Relaxed structures from a DFT study of a regular Al-O bond near the interface of amorphous Al2O3 on bixbyite In2O3(001)

They can include metastable forms and reference structures, such as a clean host or a free molecule. Learned potentials proposed many of the starting structures, and made any amorphous part.

A reaction's end (Al44H2In48O138), relaxed in HSE06:
232
Lattice="10.1571 0 0 0 10.1571 0 0 0 26.5713" pbc="T T T"
O 1.566 1.155 0.169
O 6.453 4.016 0.207
O 3.852 9.57 0.306
In 2.705 7.864 0.943
In 0.094 4.87 1.058
In 0.216 9.876 1.147
In 5.301 0.557 1.22
In 7.83 2.688 1.172
In 7.623 7.755 1.153
In 2.721 2.708 1.32
In 5.34 5.448 1.281
O 1.223 6.37 2.046
O 6.314 9.093 2.145
O 9.29 1.252 2.161
O 4.166 4.045 2.243
O 4.004 6.813 2.345
O 8.742 4.127 2.521
O 6.791 6.346 2.544
O 9.076 8.66 2.51
O 1.738 9.137 2.498
O 3.699 1.311 2.598
O 6.484 1.72 2.642
O 1.361 3.658 2.665
In 2.663 5.254 3.319
In 7.82 0.12 3.353
In 0.498 7.729 3.626
In 9.975 2.684 3.706
In 5.526 7.767 3.678
In 4.92 2.675 3.785
In 2.674 0.139 4.038
In 7.796 5.23 4.073
O 1.354 1.711 4.843
O 6.443 3.681 4.843
O 9.122 6.805 4.813
O 4.023 8.719 4.794
O 8.744 1.273 4.901
O 3.66 4.14 4.921
O 1.728 6.364 4.862
O 6.793 9.189 4.875
O 1.255 9.106 5.247
O 4.101 1.336 5.312
O 9.208 4.036 5.286
O 6.331 6.44 5.253
In 0.158 0.496 6.234
In 2.69 2.709 6.241
In 7.782 2.698 6.247
In 5.225 4.904 6.25
In 0.161 5.59 6.231
In 2.672 7.78 6.228
In 7.765 7.782 6.218
In 5.236 9.965 6.229
O 6.347 1.363 7.199
O 1.278 4.057 7.22
O 4.097 6.441 7.209
O 9.183 9.123 7.193
O 1.721 1.29 7.598
O 6.803 4.128 7.573
O 8.739 6.367 7.567
O 6.417 8.754 7.638
O 3.648 9.204 7.565
O 9.125 1.73 7.66
O 4.033 3.672 7.687
O 1.34 6.814 7.65
In 7.761 0.17 8.411
In 2.69 5.248 8.443
In 0.505 2.709 8.772
In 5.581 2.711 8.783
In 4.868 7.798 8.759
In 9.956 7.79 8.765
In 2.685 0.173 9.114
In 7.777 5.253 9.1
O 6.42 6.829 9.845
O 6.802 1.295 9.946
O 4.026 1.741 9.941
O 9.128 3.677 9.882
O 1.334 8.764 9.894
O 8.731 9.218 9.942
O 1.718 4.136 9.995
O 3.641 6.391 9.973
O 6.379 4.074 10.314
O 9.203 6.442 10.338
O 4.091 9.161 10.328
O 1.264 1.372 10.365
In 5.207 0.542 11.321
In 7.796 2.723 11.283
In 0.153 4.892 11.31
In 5.258 5.617 11.285
In 2.689 7.83 11.304
In 7.734 7.798 11.279
In 0.125 10.006 11.301
In 2.688 2.695 11.35
O 4.141 4.053 12.183
O 6.299 9.149 12.224
O 9.186 1.381 12.378
O 1.248 6.437 12.362
O 6.431 1.822 12.628
O 6.81 6.374 12.609
O 9.101 8.78 12.639
O 8.776 4.128 12.652
O 4.035 6.887 12.69
O 1.684 9.2 12.66
O 1.379 3.666 12.769
O 3.63 1.327 12.851
In 7.683 0.141 13.422
In 2.752 5.285 13.405
In 4.935 2.754 13.841
In 0.396 7.758 13.791
In 10.008 2.738 13.919
In 5.525 7.759 13.92
In 7.891 5.316 14.157
In 2.565 0.076 14.271
O 3.912 4.32 14.836
O 8.936 6.979 14.874
O 6.987 8.963 14.865
O 4.175 9.083 14.98
O 1.068 1.411 15.073
O 6.733 3.588 15.063
O 8.686 1.121 15.191
O 5.815 1.282 15.194
O 6.15 6.18 15.265
O 2.145 6.277 15.269
O 9.355 4.145 15.365
O 1.116 8.899 15.433
Al 7.278 2.023 15.775
Al 7.984 8.056 15.931
Al 4.783 0.184 16.062
Al 10.142 0.158 16.078
Al 5.995 4.737 16.215
O 3.35 1.195 16.269
Al 3.086 4.949 16.305
O 1.634 3.88 16.42
Al 1.911 2.094 16.737
Al 0.079 4.762 16.746
Al 1.692 7.305 16.674
O 9.129 9.039 16.898
O 4.64 4.088 17.152
O 0.147 6.49 17.23
O 7.447 4.877 17.365
O 7.047 7.625 17.365
O 0.634 1.052 17.51
O 7.353 2.077 17.546
O 5.626 9.956 17.532
O 2.976 6.188 17.636
O 1.42 8.502 18.015
Al 9.818 8.085 18.329
Al 8.008 3.506 18.4
O 9.783 3.961 18.363
Al 7.456 6.294 18.396
O 2.423 2.794 18.489
Al 5.851 8.399 18.496
Al 4.147 3.195 18.578
Al 6.548 0.856 18.693
O 4.159 8.148 18.949
Al 0.744 0.635 19.237
Al 3.724 6.364 19.333
O 5.961 6.503 19.265
Al 2.558 8.688 19.327
O 5.036 1.805 19.352
O 8.766 6.925 19.442
Al 1.088 3.533 19.455
O 6.817 9.433 19.567
O 9.714 9.47 19.606
O 2.449 0.223 19.716
O 6.894 3.913 19.687
O 4.19 4.556 19.689
O 7.742 1.466 20.053
O 0.245 2.102 20.099
O 2.152 7.217 20.195
O 1.796 4.668 20.644
Al 5.867 5.272 20.6
Al 3.958 0.918 20.713
Al 8.211 9.781 20.668
Al 6.457 2.571 20.901
O 4.323 6.299 21.211
Al 8.464 6.776 21.257
Al 9.149 2.154 21.433
O 3.088 2.342 21.351
Al 3.596 4.117 21.435
Al 1.526 6.25 21.531
O 5.556 1.187 21.706
O 7.208 5.683 21.699
O 3.737 9.408 21.742
O 5.402 3.901 21.756
O 7.811 8.35 21.789
O 9.069 0.494 22.025
O 9.948 6.037 21.965
O 7.748 3.009 22.072
Al 3.954 7.664 22.258
O 0.152 3.131 22.426
O 1.479 0.769 22.633
Al 1.851 2.573 22.717
O 2.317 7.213 22.885
O 2.83 4.176 23.018
Al 6.798 4.233 23.098
Al 9.725 4.629 23.136
Al 2.958 10.149 23.146
Al 10.146 0.168 23.396
Al 6.897 8.343 23.378
Al 5.745 1.2 23.464
O 5.175 7.776 23.538
O 0.08 8.7 23.96
O 6.92 10.068 23.99
O 4.142 0.895 24.062
O 8.304 4.693 24.091
O 6.111 2.768 24.154
O 6.022 5.421 24.194
O 0.837 4.821 24.335
O 7.929 7.426 24.433
O 1.891 2.44 24.53
Al 1.731 7.889 24.633
O 2.438 9.491 24.633
O 9.531 1.119 24.817
Al 2.471 4.168 24.847
H 0.628 5.665 24.805
H 0.495 6.774 24.946
Al 4.749 6.401 24.98
Al 7.457 5.866 25.224
Al 7.962 0.405 25.391
Al 9.454 7.864 25.399
O 4.089 4.614 25.485
O 3.118 7.011 25.506
Al 5.299 3.29 25.633
Al 3.177 0.601 25.715
Al 0.556 2.319 25.737
O 6.007 6.744 26.316
O 8.56 9.178 26.337
O 4.216 2.034 26.422
O 0.873 8.319 26.439
O 6.925 1.21 26.509
O 1.728 3.95 26.522
O 8.777 6.353 26.533
O 9.45 3.214 26.56
